Relaxed crystal structures

K3WP3 (Cmce), relaxed in r2SCAN+rVV10:
{"group": "Cmce", "cell": {"a": 18.738, "b": 6.692, "c": 13.111}, "sites": [["K", "16g", 0.1786, 0.3809, 0.126], ["K", "8f", 0, 0.1388, 0.299], ["W", "8d", 0.0812, 0, 0], ["P", "16g", 0.3531, 0.3799, 0.1305], ["P", "8f", 0, 0.2463, 0.0567]]}

K3WP3 (Pnma), relaxed in r2SCAN+rVV10:
{"group": "Pnma", "cell": {"a": 13.687, "b": 4.211, "c": 14.161}, "sites": [["K", "4c", 0.0943, 0.25, 0.1008], ["K", "4c", 0.2528, 0.25, 0.307], ["K", "4c", 0.3745, 0.25, -0.0097], ["W", "4c", 0.0592, 0.25, 0.7116], ["P", "4c", 0.0158, 0.25, 0.327], ["P", "4c", 0.0863, 0.25, 0.8666], ["P", "4c", 0.205, 0.25, 0.6398]]}

K3WP3 (P213), relaxed in r2SCAN+rVV10:
{"group": "P2_13", "cell": {"a": 9.429}, "sites": [["K", "4a", 0.0621, 0.0621, 0.0621], ["K", "4a", 0.5671, 0.5671, 0.5671], ["K", "4a", 0.8076, 0.8076, 0.8076], ["W", "4a", 0.2759, 0.2759, 0.2759], ["P", "12b", 0.0536, 0.2639, 0.3568]]}

K3WP3 (Cmc21), relaxed in r2SCAN+rVV10:
{"group": "Cmc2_1", "cell": {"a": 14.48, "b": 8.265, "c": 7.285}, "sites": [["K", "8b", 0.2188, -0.0034, 0.042], ["K", "4a", 0, -0.3545, 0.258], ["W", "4a", 0, 0.1673, 0.2785], ["P", "4a", 0, 0.0112, 0.0175], ["P", "8b", 0.1308, 0.3147, 0.2932]]}

LaCd3P3 (P63/mmc), relaxed in r2SCAN+rVV10:
{"group": "P6_3/mmc", "cell": {"a": 4.297, "c": 21.066}, "sites": [["La", "2a", 0, 0, 0], ["Cd", "4f", "1/3", "2/3", 0.1276], ["Cd", "2d", "1/3", "2/3", 0.75], ["P", "4f", "1/3", "2/3", 0.5797], ["P", "2c", "1/3", "2/3", 0.25]]}

LaZn3P3 (Pnma), relaxed in r2SCAN+rVV10:
{"group": "Pnma", "cell": {"a": 12.153, "b": 3.961, "c": 11.218}, "sites": [["La", "4c", 0.16, 0.75, 0.4381], ["Zn", "4c", 0.9486, 0.25, 0.2647], ["Zn", "4c", 0.22, 0.75, 0.1513], ["Zn", "4c", 0.0679, 0.25, 0.035], ["P", "4c", 0.8634, 0.25, 0.0656], ["P", "4c", 0.1452, 0.25, 0.2343], ["P", "4c", 0.9121, 0.75, 0.3794]]}

LaMg3P3 (Pnma), relaxed in r2SCAN+rVV10:
{"group": "Pnma", "cell": {"a": 12.474, "b": 4.139, "c": 11.975}, "sites": [["La", "4c", 0.151, 0.75, 0.4324], ["Mg", "4c", 0.9322, 0.25, 0.2645], ["Mg", "4c", 0.2181, 0.75, 0.1488], ["Mg", "4c", 0.0696, 0.25, 0.0453], ["P", "4c", 0.8599, 0.25, 0.0553], ["P", "4c", 0.1418, 0.25, 0.2434], ["P", "4c", 0.9134, 0.75, 0.3943]]}

LaCd3P3 (Pnma), relaxed in r2SCAN:
{"group": "Pnma", "cell": {"a": 12.916, "b": 4.181, "c": 11.999}, "sites": [["La", "4c", 0.1535, 0.75, 0.4346], ["Cd", "4c", 0.9415, 0.25, 0.2681], ["Cd", "4c", 0.2273, 0.75, 0.1574], ["Cd", "4c", 0.0728, 0.25, 0.0382], ["P", "4c", 0.852, 0.25, 0.0678], ["P", "4c", 0.1445, 0.25, 0.2472], ["P", "4c", 0.9169, 0.75, 0.4009]]}

AcZn3P3 (Pnma), relaxed in r2SCAN+rVV10:
{"group": "Pnma", "cell": {"a": 12.275, "b": 4.016, "c": 11.436}, "sites": [["Ac", "4c", 0.1604, 0.75, 0.4366], ["Zn", "4c", 0.9475, 0.25, 0.2617], ["Zn", "4c", 0.2174, 0.75, 0.1495], ["Zn", "4c", 0.0668, 0.25, 0.0334], ["P", "4c", 0.8659, 0.25, 0.064], ["P", "4c", 0.1434, 0.25, 0.2286], ["P", "4c", 0.9096, 0.75, 0.3725]]}
